Relaxed structures from a DFT study of these cases:
- an O vacancy with added F near the interface of amorphous HfO2 on amorphous In3GaZn2O8
- an O vacancy near the interface of amorphous HfO2 on amorphous In3GaZn2O8

They can include metastable forms and reference structures, such as a clean host or a free molecule. Learned potentials proposed many of the starting structures, and made any amorphous part.

A periodic cell (Ga10Hf40In30O159Zn20, charge +2), relaxed in HSE06:
259
Lattice="11 0 0 0 11 0 0 0 26.6804" pbc="T T T"
O 4.369 5.753 0.298
In 1.782 9.195 0.26
O 4.149 0.197 0.58
Ga 0.927 4.15 0.748
O 3.573 8.31 0.666
O 10.567 5.485 0.974
Zn 4.896 1.88 1.143
In 9.826 1.983 1.104
O 0.367 7.867 1.145
O 6.879 10.073 1.158
O 7.097 5.264 1.378
Zn 6.854 7.292 1.433
O 8.796 7.475 1.64
In 9.824 9.391 1.747
O 0.856 10.316 1.848
O 2.004 5.131 1.95
In 4.839 9.65 1.939
O 0.664 2.713 1.997
In 3.719 6.577 2.055
O 9.211 0.348 2.321
Zn 5.91 4.109 2.317
O 6.468 2.267 2.422
In 8.91 5.334 2.369
Ga 0.758 6.489 2.396
Zn 7.229 0.409 2.495
In 1.866 1.04 2.467
O 3.577 2.222 2.641
O 5.397 7.705 2.726
O 9.186 3.241 2.778
O 3.151 10.433 3.15
O 2.156 7.395 3.203
Zn 3.078 3.949 3.35
O 4.683 5.098 3.387
O 5.775 10.72 3.637
O 10.536 5.981 3.672
In 1.587 9.227 3.785
O 10.329 9.149 3.867
Zn 4.296 0.89 4.009
Zn 7.727 2.537 3.958
In 0.014 3.531 4.071
O 7.93 5.666 4.245
O 0.661 1.32 4.3
In 9.939 0.138 4.543
In 5.761 6.618 4.65
In 9.233 7.431 4.663
O 1.869 4.087 4.795
O 7.279 8.14 4.82
O 8.019 0.727 4.857
In 6.611 9.931 5.401
O 3.449 1.345 5.613
O 7.044 3.133 5.67
O 9.774 3.691 5.66
O 3.827 6.946 5.671
O 1.837 9.281 5.819
Ga 8.066 4.7 5.879
In 1.522 1.105 6.329
In 2.609 5.319 6.301
O 6.317 5.559 6.343
O 4.74 9.727 6.401
O 10.65 0.042 6.521
O 9.873 7.942 6.542
Ga 3.361 8.479 6.583
In 7.625 1.471 6.931
Zn 5.499 3.61 6.917
Ga 4.25 0.413 7.027
Zn 0.295 9.159 7.019
O 7.501 10.408 7.197
O 5.581 1.591 7.413
O 3.845 4.303 7.536
O 8.811 5.324 7.463
O 0.992 5.534 7.504
In 10.565 3.982 7.699
O 0.838 2.26 7.942
Ga 9.133 7.059 7.945
O 2.704 0.265 7.968
O 9.078 2.323 8.057
Zn 6.343 6.074 8.18
O 2.821 8.094 8.294
In 10.266 0.581 8.586
O 7.519 7.585 8.716
O 6.338 4.097 8.806
O 0.448 9.773 8.875
Zn 1.453 6.723 9.021
In 7.034 9.685 9.09
O 10.389 7.034 9.293
Zn 2.107 1.938 9.402
Zn 5.452 1.358 9.463
O 5.045 10.421 9.549
In 4.312 4.469 9.594
In 2.57 9.77 9.572
O 7.316 1.277 9.729
O 9.025 10.056 9.745
In 8.02 3.375 9.76
O 10.029 4.243 9.799
O 5.269 6.421 9.841
O 3.981 2.455 9.893
O 2.653 5.664 10.265
Ga 10.474 8.807 10.278
O 10.422 1.209 10.527
O 1.302 8.052 10.721
O 2.307 0.448 10.767
Ga 9.788 5.911 10.786
In 6.997 7.064 10.993
In 3.777 7.183 11.145
O 1.646 2.969 11.199
O 7.998 5.275 11.16
O 6.641 9.078 11.156
In 8.523 0.599 11.271
O 9.148 7.667 11.334
O 3.574 9.153 11.514
Ga 5.163 10.135 11.525
In 10.608 3.037 11.595
O 8.515 2.718 11.775
Zn 0.745 0.381 11.86
In 3.559 1.917 11.936
O 4.051 4.075 12.095
In 2.032 4.788 12.117
O 10.781 9.69 12.097
O 5.426 0.886 12.212
O 10.871 5.242 12.168
O 5.406 6.756 12.552
In 1.299 8.318 12.797
Zn 8.035 4.22 12.902
O 8.052 10.704 13.033
In 9.105 8.8 13.096
O 10.816 1.515 13.16
O 2.602 6.607 13.167
Ga 4.976 5.102 13.269
O 2.619 1.008 13.575
O 5.191 9.856 13.659
O 6.387 4.097 13.804
O 1.227 3.937 13.949
O 10.683 7.495 13.868
Zn 5.866 8.057 13.989
O 7.722 7.753 14.12
Hf 6.362 0.404 14.205
Zn 3.369 10.361 14.326
O 9.188 4.601 14.41
Hf 10.963 5.584 14.366
Zn 9.786 0.734 14.701
Hf 1.185 2.037 14.674
O 2.221 8.767 14.665
O 4.316 5.301 15.004
O 5.215 1.922 15.091
Hf 3.142 6.998 15.344
O 8.077 0.443 15.399
O 0.489 10.955 15.398
Zn 8.284 6.73 15.588
O 10.44 2.444 15.658
O 4.894 7.981 15.688
Hf 5.817 3.897 15.765
O 1.487 5.922 15.805
O 2.469 2.369 16.217
O 10.007 5.957 16.248
O 5.862 10.742 16.172
O 3.119 10.696 16.295
O 7.477 2.807 16.39
Hf 9.246 3.864 16.41
O 6.949 5.446 16.396
Hf 1.364 9.731 16.66
Hf 4.331 1.197 16.813
O 7.646 7.943 17.091
Hf 5.82 8.935 17.215
Hf 7.785 0.916 17.312
O 4.644 3.411 17.344
O 2.494 7.819 17.283
O 10.8 8.289 17.4
O 0.155 4.12 17.572
Hf 0.648 6.415 17.617
O 9.472 10.668 17.691
Hf 2.028 3.315 17.89
O 9.259 2.073 18.225
O 8.653 4.654 18.202
O 5.914 1.254 18.273
Hf 7.074 6 18.36
O 5.313 7.365 18.435
Hf 9.048 8.793 18.37
O 1.288 10.663 18.48
O 4.51 9.886 18.556
O 7.232 10.034 18.561
O 3.35 1.874 18.66
O 2.196 5.179 18.706
O 0.886 2.145 19.116
Hf 10.487 0.563 19.218
Hf 5.214 2.952 19.389
Hf 10.08 3.677 19.382
O 6.052 4.735 19.387
Hf 3.628 8.146 19.368
O 10.709 5.892 19.489
O 8.357 7.153 19.492
O 1.525 7.735 19.78
Hf 2.491 0.647 20.058
O 9.993 9.451 20.077
Hf 5.941 10.733 20.061
O 6.808 2.27 20.422
Hf 1.554 5.787 20.61
O 4.485 1.02 20.712
O 9.804 1.944 20.683
O 8.736 4.483 20.7
O 3.651 6.564 20.654
O 2.743 9.708 20.773
O 5.131 9.045 20.92
O 0.637 0.183 20.989
O 0.472 4.019 21.017
O 4.31 3.646 21.121
Hf 9.352 6.319 21.104
Hf 0.748 9.071 21.219
O 7.34 10.656 21.483
O 2.273 1.915 21.698
Hf 7.461 3.436 21.812
O 0.138 6.981 21.899
Hf 0.287 2.171 22.027
O 8.095 7.584 22.054
Hf 4.4 5.443 22.183
O 6.435 5.146 22.322
O 2.282 5.59 22.511
Hf 4.088 2.123 22.608
Hf 3.983 9.094 22.588
Hf 8.327 9.477 22.618
O 2.031 8.525 22.863
O 10.322 9.419 22.896
O 4.257 0.027 23.127
O 6.167 2.285 23.146
O 8.892 5.369 23.064
O 8.805 2.666 23.202
O 4.896 7.273 23.239
O 4.06 3.995 23.61
O 0.367 0.811 23.656
Hf 7.258 6.495 23.71
O 0.35 3.303 23.805
Hf 1.35 6.812 23.797
O 7.294 8.564 24.143
Hf 7.476 1.637 24.438
O 8.577 10.849 24.351
O 3.127 1.835 24.551
Hf 9.65 4.2 24.563
O 4.003 9.131 24.781
Hf 10.685 10.258 24.757
O 10.952 5.838 24.923
O 5.805 5.649 24.95
O 2.847 6.258 25.011
Hf 3.951 0.089 25.214
Hf 1.067 1.966 25.203
O 6.152 0.285 25.316
O 0.515 8.347 25.257
O 8.455 6.046 25.48
Hf 4.562 7.297 25.518
O 8.073 3.129 25.635
Hf 3.876 4.296 25.577
O 1.839 10.799 25.589
Hf 7.293 9.662 25.897
O 10.564 0.773 26.206
O 10.64 3.28 26.265
O 2.199 3.457 26.292
Zn 6.832 4.567 26.265
Hf 10.055 7.064 26.319
O 9.305 9.16 26.274
O 6.228 8.038 26.426
O 5.263 3.197 26.488

A periodic cell (Ga10Hf40In30O159Zn20, charge +1, net moment 1 μB), relaxed in HSE06:
259
Lattice="11 0 0 0 11 0 0 0 26.6804" pbc="T T T"
O 4.369 5.743 0.289
In 1.719 9.2 0.299
O 4.346 0.108 0.584
O 3.498 8.269 0.661
Ga 0.92 4.139 0.751
O 10.571 5.464 0.962
Zn 4.896 1.876 1.15
In 9.795 1.998 1.101
O 0.31 7.869 1.149
O 7.537 10.067 1.139
O 7.056 5.249 1.374
Zn 6.824 7.269 1.405
O 8.768 7.421 1.522
In 9.634 9.451 1.718
O 0.772 10.32 1.849
O 0.628 2.731 1.995
O 1.995 5.124 1.954
In 4.677 9.572 2.001
In 3.688 6.53 2.058
O 6.432 2.251 2.449
Zn 5.921 4.103 2.38
In 8.887 5.354 2.353
Ga 0.732 6.492 2.383
Zn 7.249 0.42 2.464
O 9.281 0.481 2.457
In 1.769 1.042 2.517
O 3.53 2.192 2.594
O 5.373 7.684 2.707
O 9.151 3.29 2.792
O 2.133 7.405 3.187
O 3.071 10.422 3.165
Zn 3.057 3.908 3.362
O 4.657 5.081 3.41
O 5.761 10.667 3.518
O 10.518 5.98 3.669
O 10.233 9.14 3.84
In 1.473 9.211 3.782
Zn 4.29 0.876 3.95
Zn 7.731 2.526 3.97
In 10.976 3.585 4.074
O 7.905 5.676 4.25
O 0.633 1.387 4.341
In 9.911 0.155 4.555
In 5.741 6.611 4.664
In 9.205 7.439 4.682
O 1.854 4.09 4.808
O 7.237 8.132 4.837
O 7.951 0.71 4.892
In 6.603 9.946 5.372
O 3.453 1.369 5.559
O 7.038 3.137 5.682
O 9.761 3.728 5.694
O 3.818 6.946 5.676
O 1.805 9.247 5.815
Ga 8.056 4.709 5.888
In 1.511 1.169 6.314
In 2.598 5.324 6.299
O 6.3 5.553 6.361
O 4.715 9.749 6.352
O 10.644 0.061 6.534
O 9.851 7.96 6.563
Ga 3.345 8.488 6.567
In 7.605 1.467 6.945
Zn 5.487 3.62 6.907
Ga 4.235 0.438 6.969
Zn 0.28 9.18 7.022
O 7.455 10.402 7.214
O 5.557 1.601 7.425
O 3.825 4.292 7.539
O 8.778 5.339 7.495
O 0.989 5.552 7.519
In 10.552 4.005 7.71
O 2.704 0.302 7.941
O 0.828 2.285 7.957
Ga 9.122 7.073 7.962
O 9.057 2.327 8.08
Zn 6.355 6.074 8.19
O 2.848 8.109 8.303
In 10.269 0.59 8.586
O 7.511 7.591 8.75
O 6.327 4.097 8.822
O 0.462 9.782 8.888
Zn 1.46 6.743 9.02
In 7.022 9.697 9.104
O 10.386 7.041 9.305
Zn 5.423 1.345 9.447
Zn 2.11 1.954 9.397
In 4.309 4.475 9.585
In 2.601 9.798 9.551
O 5.001 10.41 9.582
O 7.288 1.255 9.744
In 8.009 3.369 9.763
O 10.024 4.247 9.813
O 5.268 6.426 9.848
O 9.028 10.054 9.753
O 3.977 2.465 9.907
O 2.657 5.666 10.27
Ga 10.486 8.812 10.279
O 10.418 1.212 10.531
O 1.31 8.04 10.723
O 2.313 0.457 10.763
Ga 9.788 5.918 10.793
In 7 7.074 10.992
In 3.776 7.198 11.131
O 1.643 2.97 11.209
O 7.997 5.281 11.173
O 6.632 9.088 11.169
In 8.519 0.593 11.268
O 9.149 7.672 11.346
Ga 5.149 10.137 11.546
In 10.603 3.04 11.592
O 3.554 9.156 11.562
Zn 0.748 0.385 11.848
O 8.509 2.715 11.778
In 3.562 1.923 11.94
O 4.046 4.072 12.115
In 2.033 4.793 12.117
O 10.796 9.692 12.101
O 5.424 0.887 12.235
O 10.873 5.247 12.176
O 5.402 6.759 12.555
In 1.322 8.328 12.793
Zn 8.039 4.226 12.901
O 8.066 10.706 13.041
In 9.122 8.802 13.102
O 10.825 1.517 13.159
O 2.598 6.602 13.186
Ga 4.979 5.105 13.272
O 2.624 1.007 13.577
O 5.202 9.855 13.671
O 6.393 4.102 13.808
O 10.702 7.505 13.875
O 1.233 3.94 13.958
Zn 5.876 8.054 13.986
O 7.734 7.759 14.126
Hf 6.371 0.405 14.206
Zn 3.377 10.362 14.324
O 9.197 4.611 14.41
Hf 10.977 5.593 14.366
Zn 9.793 0.728 14.69
Hf 1.191 2.039 14.671
O 2.231 8.77 14.673
O 4.325 5.298 15.012
O 5.226 1.922 15.097
Hf 3.152 6.995 15.341
O 8.088 0.445 15.401
O 0.496 10.952 15.396
Zn 8.298 6.721 15.582
O 10.444 2.437 15.654
O 4.906 7.976 15.686
Hf 5.825 3.896 15.768
O 1.5 5.92 15.809
O 2.48 2.363 16.214
O 10.022 5.957 16.248
O 5.874 10.741 16.173
O 3.132 10.696 16.295
O 7.489 2.808 16.39
Hf 9.26 3.864 16.403
O 6.959 5.445 16.394
Hf 1.376 9.729 16.653
Hf 4.345 1.193 16.816
O 7.66 7.938 17.084
Hf 5.835 8.93 17.209
Hf 7.798 0.915 17.312
O 4.65 3.409 17.347
O 2.511 7.816 17.282
O 10.817 8.288 17.392
O 0.172 4.112 17.564
Hf 0.667 6.415 17.621
O 9.487 10.666 17.682
Hf 2.047 3.311 17.886
O 9.271 2.068 18.225
O 8.67 4.65 18.193
O 5.929 1.252 18.275
Hf 7.094 5.996 18.357
O 5.332 7.361 18.432
Hf 9.063 8.791 18.359
O 4.528 9.88 18.547
O 1.303 10.661 18.474
O 7.248 10.03 18.553
O 3.366 1.868 18.66
O 2.212 5.174 18.698
O 0.902 2.14 19.11
Hf 10.503 0.557 19.214
Hf 5.229 2.949 19.395
Hf 10.1 3.668 19.376
O 6.063 4.734 19.38
Hf 3.643 8.139 19.362
O 10.726 5.88 19.48
O 8.38 7.15 19.482
O 1.538 7.724 19.764
Hf 2.507 0.645 20.06
O 10.012 9.452 20.057
Hf 5.952 10.721 20.055
O 6.825 2.271 20.423
Hf 1.572 5.777 20.608
O 3.665 6.551 20.638
O 4.501 1.009 20.714
O 9.823 1.938 20.679
O 8.743 4.475 20.676
O 2.757 9.703 20.754
O 5.141 9.036 20.912
O 0.653 0.175 20.983
O 0.488 4.011 21.01
O 4.319 3.638 21.12
Hf 9.374 6.304 21.097
Hf 0.762 9.063 21.204
O 7.357 10.628 21.466
O 2.292 1.907 21.701
Hf 7.492 3.428 21.816
O 0.158 6.971 21.883
Hf 0.304 2.158 22.035
O 8.111 7.561 22.041
Hf 4.411 5.442 22.183
O 6.447 5.124 22.334
O 2.301 5.583 22.504
Hf 4.107 2.116 22.621
Hf 3.991 9.09 22.585
Hf 8.334 9.453 22.616
O 2.042 8.524 22.835
O 10.331 9.395 22.869
O 8.919 5.338 23.033
O 4.288 0.023 23.138
O 6.192 2.274 23.14
O 8.838 2.646 23.192
O 4.878 7.269 23.222
O 0.412 0.781 23.647
O 4.091 3.996 23.614
Hf 7.297 6.466 23.707
O 0.375 3.282 23.798
Hf 1.369 6.815 23.799
O 7.31 8.515 24.149
O 8.59 10.833 24.305
Hf 7.502 1.627 24.432
O 3.161 1.829 24.557
Hf 9.674 4.191 24.564
Hf 10.695 10.223 24.741
O 3.992 9.125 24.764
O 10.966 5.836 24.896
O 5.837 5.705 24.975
O 2.861 6.247 25.001
Hf 3.977 0.072 25.23
Hf 1.075 1.934 25.214
O 0.602 8.346 25.236
O 6.198 0.278 25.317
O 8.475 6 25.452
Hf 4.556 7.301 25.523
O 8.076 3.133 25.614
Hf 3.865 4.282 25.581
O 1.898 10.839 25.66
Hf 7.338 9.667 25.876
O 9.362 9.073 26.105
O 10.551 0.743 26.173
O 10.647 3.256 26.243
O 2.195 3.446 26.29
Zn 6.819 4.538 26.269
Hf 10.066 7.065 26.31
O 5.256 3.168 26.455
O 6.12 8.203 26.518

A periodic cell (FGa10Hf40In30O159Zn20, net moment 1 μB), relaxed in r2SCAN:
260
Lattice="11 0 0 0 11 0 0 0 26.6804" pbc="T T T"
O 4.353 5.702 0.3
In 1.728 9.238 0.286
O 4.997 10.987 0.524
Ga 0.872 4.106 0.735
O 3.487 8.235 0.699
O 10.523 5.397 0.905
Zn 5.075 1.85 1.096
In 9.758 1.87 1.051
O 0.379 7.785 1.123
O 7.011 5.234 1.416
Zn 6.88 7.303 1.415
O 7.42 9.72 1.408
O 8.824 7.331 1.546
In 9.626 9.366 1.785
O 0.643 2.634 1.913
O 0.716 10.206 1.914
O 1.957 5.053 1.992
In 4.847 9.489 1.975
In 1.893 0.941 2.06
In 3.675 6.474 2.087
In 8.894 5.266 2.335
O 9.248 0.398 2.448
O 3.598 2.15 2.436
Ga 0.747 6.465 2.412
Zn 7.246 0.336 2.476
O 6.483 2.222 2.472
Zn 5.953 4.068 2.503
O 5.399 7.587 2.736
O 9.178 3.199 2.762
O 3.135 10.391 2.974
Zn 3.044 3.783 3.331
O 2.144 7.345 3.27
O 4.615 5.004 3.464
O 5.776 10.639 3.594
O 10.526 5.899 3.667
Zn 4.273 0.845 3.845
In 1.556 9.229 3.781
O 10.27 9.07 3.882
Zn 7.788 2.443 3.968
In 0.006 3.441 4.012
O 0.706 1.302 4.239
O 7.889 5.606 4.219
In 9.983 0.113 4.53
In 5.763 6.562 4.668
In 9.247 7.364 4.697
O 1.883 3.903 4.843
O 8.021 0.662 4.91
O 7.276 8.064 4.895
In 6.65 9.904 5.394
O 3.525 1.375 5.478
O 7.051 3.079 5.656
O 9.781 3.669 5.659
O 3.868 6.895 5.742
O 1.882 9.176 5.843
Ga 8.074 4.65 5.852
In 1.553 1.319 6.222
In 2.622 5.255 6.259
O 6.307 5.467 6.355
O 4.755 9.71 6.404
O 10.722 0.088 6.529
O 9.887 7.995 6.562
Ga 3.406 8.432 6.633
Ga 4.258 0.435 6.897
In 7.646 1.437 6.941
Zn 5.49 3.57 6.871
Zn 0.323 9.207 6.995
O 7.516 10.368 7.232
O 5.586 1.565 7.426
O 8.797 5.368 7.434
O 3.811 4.186 7.528
O 0.994 5.579 7.457
In 10.546 4.024 7.689
O 2.715 0.377 7.866
O 0.851 2.337 7.939
Ga 9.123 7.112 7.941
O 9.072 2.334 8.097
Zn 6.445 6.035 8.156
O 2.976 8.091 8.442
In 10.329 0.597 8.575
O 6.358 4.049 8.794
O 7.523 7.598 8.752
O 0.532 9.762 8.888
Zn 1.395 6.705 8.995
In 7.043 9.723 9.13
O 10.382 7.04 9.286
Zn 5.427 1.323 9.437
Zn 2.106 2.055 9.393
In 2.644 9.951 9.477
In 4.352 4.445 9.571
O 4.932 10.399 9.608
O 7.289 1.155 9.74
In 8.022 3.339 9.778
O 10.03 4.264 9.81
O 5.33 6.394 9.761
O 9.087 10.04 9.752
O 3.995 2.443 9.91
O 2.672 5.645 10.191
Ga 10.522 8.797 10.282
O 10.448 1.243 10.524
In 3.743 7.37 10.662
O 1.295 7.914 10.746
O 2.297 0.528 10.753
Ga 9.78 5.929 10.793
In 6.984 7.079 11.039
O 1.651 3.022 11.191
O 7.985 5.275 11.175
O 6.599 9.104 11.162
In 8.571 0.573 11.281
O 9.147 7.678 11.343
In 10.613 3.07 11.631
O 3.483 9.167 11.59
Ga 5.107 10.141 11.586
O 8.498 2.704 11.792
Zn 0.759 0.392 11.863
In 3.555 1.955 11.96
O 4.047 4.093 12.091
In 2.044 4.862 12.081
O 10.825 9.693 12.079
O 5.42 0.905 12.243
O 10.867 5.27 12.178
O 5.246 6.828 12.463
In 1.368 8.347 12.799
Zn 8.085 4.254 12.915
In 9.126 8.795 13.121
O 8.062 10.685 13.051
O 10.793 1.503 13.161
Ga 4.982 5.164 13.216
O 2.266 6.493 13.439
O 2.595 0.996 13.576
O 5.18 9.86 13.662
O 6.406 4.172 13.767
O 1.21 3.906 13.937
O 10.684 7.57 13.932
Zn 5.809 8.033 13.948
O 7.668 7.663 14.011
Hf 6.352 0.42 14.205
O 9.258 4.644 14.399
Hf 0.072 5.653 14.382
Zn 3.37 10.375 14.353
Zn 9.768 0.716 14.694
Hf 1.167 2.046 14.682
O 2.245 8.78 14.714
O 4.327 5.322 14.973
O 5.213 1.957 15.064
O 8.062 0.443 15.402
Hf 3.115 6.966 15.38
O 0.464 10.939 15.383
Zn 8.305 6.727 15.521
O 10.418 2.421 15.681
Hf 5.826 3.925 15.729
O 4.881 7.983 15.667
O 1.524 5.838 15.946
O 2.463 2.404 16.211
O 5.823 10.769 16.157
O 10.027 5.994 16.257
O 3.099 10.751 16.305
O 7.495 2.832 16.353
Hf 9.268 3.903 16.392
O 6.963 5.47 16.359
Hf 1.357 9.746 16.654
Hf 4.333 1.244 16.812
O 7.643 7.964 17.021
Hf 5.806 8.944 17.181
Hf 7.784 0.949 17.315
O 4.668 3.437 17.319
O 2.506 7.836 17.324
O 10.803 8.314 17.382
O 0.119 4.115 17.598
Hf 0.632 6.442 17.686
O 9.478 10.699 17.652
Hf 2.001 3.336 17.894
O 8.628 4.66 18.194
O 5.923 1.29 18.284
O 9.221 2.078 18.271
Hf 7.08 6.028 18.325
Hf 9.032 8.826 18.317
O 5.305 7.391 18.414
O 4.492 9.898 18.534
O 7.221 10.048 18.515
O 1.284 10.675 18.476
O 3.352 1.908 18.659
O 2.183 5.174 18.748
O 0.88 2.142 19.114
Hf 10.473 0.566 19.227
O 5.994 4.821 19.346
Hf 3.587 8.147 19.331
Hf 5.222 3.013 19.401
Hf 10.046 3.676 19.412
O 10.675 5.87 19.512
O 8.348 7.196 19.471
O 1.465 7.715 19.743
O 9.997 9.487 20.001
Hf 5.905 10.715 20.029
Hf 2.492 0.667 20.054
O 6.814 2.41 20.456
Hf 1.522 5.774 20.644
O 4.5 1.036 20.709
O 9.812 1.942 20.709
O 8.705 4.513 20.701
O 3.618 6.595 20.652
O 2.721 9.702 20.722
O 5.112 9.059 20.926
O 0.634 0.184 21.002
O 0.47 3.99 21.046
O 4.274 3.688 21.11
Hf 9.298 6.351 21.12
Hf 0.705 9.076 21.184
O 7.34 10.678 21.395
O 2.285 1.921 21.697
Hf 7.486 3.477 21.915
O 0.095 6.982 21.891
Hf 0.303 2.143 22.072
O 8.022 7.601 22.076
Hf 4.393 5.486 22.184
O 6.411 5.184 22.356
O 2.262 5.628 22.534
Hf 4.114 2.137 22.617
Hf 3.919 9.131 22.576
Hf 8.21 9.512 22.642
O 1.967 8.564 22.818
O 10.218 9.403 22.8
O 4.217 0.032 23.118
O 8.862 5.352 23.063
O 6.184 2.334 23.192
O 8.876 2.603 23.223
O 4.8 7.345 23.266
O 4.043 4.036 23.594
O 0.592 0.665 23.735
O 0.405 3.237 23.816
Hf 7.258 6.545 23.779
Hf 1.346 6.866 23.813
O 7.26 8.612 24.24
O 8.588 10.903 24.263
O 3.196 1.837 24.54
Hf 9.712 4.199 24.537
Hf 7.497 1.71 24.552
Hf 10.502 10.237 24.694
O 3.785 9.192 24.847
O 10.93 5.894 24.891
O 6.151 0.205 24.996
O 5.761 5.745 24.975
O 2.797 6.288 25.04
O 0.582 8.496 25.242
Hf 4.107 0.122 25.265
Hf 1.159 1.883 25.279
O 8.034 3.43 25.475
O 8.41 6.196 25.476
Hf 3.882 4.27 25.568
Hf 4.475 7.345 25.56
Hf 7.248 9.78 26.028
O 10.772 0.582 26.207
O 10.597 3.137 26.213
O 9.268 9.119 26.183
O 5.302 3.078 26.311
O 2.172 3.51 26.256
Zn 6.758 4.636 26.294
Hf 10.028 7.092 26.34
O 2.341 0.297 26.465
O 6.07 8.21 26.531
F 7.987 0.995 26.611
